Relaxed surfaces of CdMg2As2 (Fdd2)

Miller indices refer to the conventional cell with roughly a = 9.2 Å, b = 10.6 Å, c = 9.5 Å. A slab's termination, or an adsorbate's site, needn't be the most stable one. Unless it was free, the lattice is the bulk crystal's, which may come from another functional.

A (010) slab (12 As, 6 Cd and 12 Mg atoms), relaxed in r2SCAN+rVV10:
30
Lattice="6.6268 0 0 -0.2142 6.6234 0 0 0 29.8289" pbc="T T F"
As 2.326 0.782 7.813
As 5.721 4.364 8.345
Mg 1.226 2.965 8.546
Cd 4.192 2.329 8.715
Mg 3.773 5.879 9.203
Mg 0.563 6.246 9.611
As 2.205 4.282 10.724
As 5.433 0.836 11.023
Cd 6.198 3.6 11.019
Mg 3.582 2.508 12.055
Mg 3.445 5.869 12.429
Cd 6.475 0.077 13.507
As 5.264 4.211 13.453
As 2.332 1.032 13.826
Mg 0.551 2.848 14.597
Mg 3.864 2.848 15.232
As 5.646 1.032 16.003
Cd 3.162 0.077 16.322
As 1.95 4.211 16.376
Mg 0.131 5.869 17.4
Mg 0.269 2.508 17.773
As 2.12 0.836 18.806
Cd 2.884 3.6 18.81
As 5.519 4.282 19.105
Mg 3.876 6.246 20.218
Mg 0.459 5.879 20.626
Cd 0.878 2.329 21.114
Mg 4.539 2.965 21.283
As 2.408 4.364 21.484
As 5.639 0.782 22.016

A (100) slab (12 As, 6 Cd and 12 Mg atoms), relaxed in r2SCAN+rVV10:
30
Lattice="7.1409 0 0 -0.7922 7.0968 0 0 0 26.3354" pbc="T T F"
As 4.338 0.596 6.966
Cd 5.734 6.387 7.337
As 0.249 4.417 7.542
Mg 2.628 5.402 7.673
Mg 5.869 2.373 8.166
As 4.007 3.926 9.412
Cd 3.425 0.971 9.486
Mg 1.421 3.322 9.641
As 0.563 0.828 9.773
Mg 6.236 5.293 9.974
Mg 6.496 1.951 11.874
As 0.585 4.385 11.933
Cd 3.299 3.764 11.981
As 4.067 1.007 12.145
Mg 0.936 6.959 12.135
As 0.497 1.007 14.191
Mg 4.507 6.959 14.201
Cd -0.271 3.764 14.354
As 4.156 4.385 14.402
Mg 2.925 1.951 14.461
Mg 2.666 5.293 16.361
As 4.134 0.828 16.562
Mg 4.992 3.322 16.694
Cd 6.995 0.971 16.849
As 0.436 3.926 16.923
Mg 2.298 2.373 18.17
Mg 6.199 5.402 18.662
As 3.819 4.417 18.794
Cd 2.164 6.387 18.999
As 0.767 0.596 19.369

A (011) slab (12 As, 6 Cd and 12 Mg atoms), relaxed in r2SCAN+rVV10 with the first 10 atoms held:
30
Lattice="7.1409 0 0 0 9.219 0 0 0 23.5959" pbc="T T F"
Mg 6.113 4.825 10.738
Mg 2.542 6.698 10.738
Cd 0.793 0 11.086
Cd 4.363 2.305 11.086
As 7.064 2.447 11.761
As 3.493 9.077 11.761
As 3.789 4.752 12.026
As 0.219 6.772 12.026
Mg 1.341 4.394 12.858
Mg 4.911 7.13 12.858
Mg 1.934 0.06 7.444
Mg 5.505 2.244 7.444
As 6.557 4.474 8.093
As 2.987 7.05 8.093
As 6.745 0.193 8.36
As 3.174 2.111 8.36
Cd 3.936 4.699 8.592
Cd 0.365 6.825 8.592
Mg 0.8 2.567 9.324
Mg 4.37 8.957 9.324
Mg 3.03 0.199 14.301
Mg 6.6 2.106 14.301
Cd 5.057 4.669 15.214
Cd 1.486 6.855 15.214
As 0.562 4.425 15.37
As 4.132 7.099 15.37
As 0.752 0.193 15.596
As 4.323 2.112 15.596
Mg 1.915 2.427 16.223
Mg 5.485 9.097 16.223

A (110) slab (12 As, 6 Cd and 12 Mg atoms), relaxed in r2SCAN+rVV10 with the first 12 atoms held:
30
Lattice="7.0408 0 0 0 9.5221 0 0 0 24.833" pbc="T T F"
Cd 1.508 2.38 10.674
Cd 5.028 4.76 10.674
Mg 2.85 8.096 11.552
Mg 6.088 0.954 11.878
As 3.462 1.082 12.179
As 6.796 3.463 12.394
As 0.242 8.224 12.439
As 3.576 5.843 12.654
Mg 0.95 5.715 12.955
Mg 4.188 3.335 13.281
Cd 2.01 -0.001 14.159
Cd 5.531 7.141 14.159
Mg 5.799 3.208 8.31
Cd 5.001 7.521 8.287
As 6.679 5.664 8.683
Mg 2.206 5.756 8.705
As 2.688 8.311 8.796
As 3.282 3.485 8.911
As 6.514 0.886 9.144
Mg 3.927 0.985 9.501
Mg 0.315 8.063 9.831
Mg 1.177 3.012 14.65
Mg 3.023 5.693 15.371
Mg 4.679 0.858 15.672
As 0.348 5.766 15.652
As 3.504 3.171 15.874
As 0.151 1.056 15.988
As 3.592 8.14 15.984
Cd 5.977 3.701 16.313
Mg 1.04 8.169 16.535
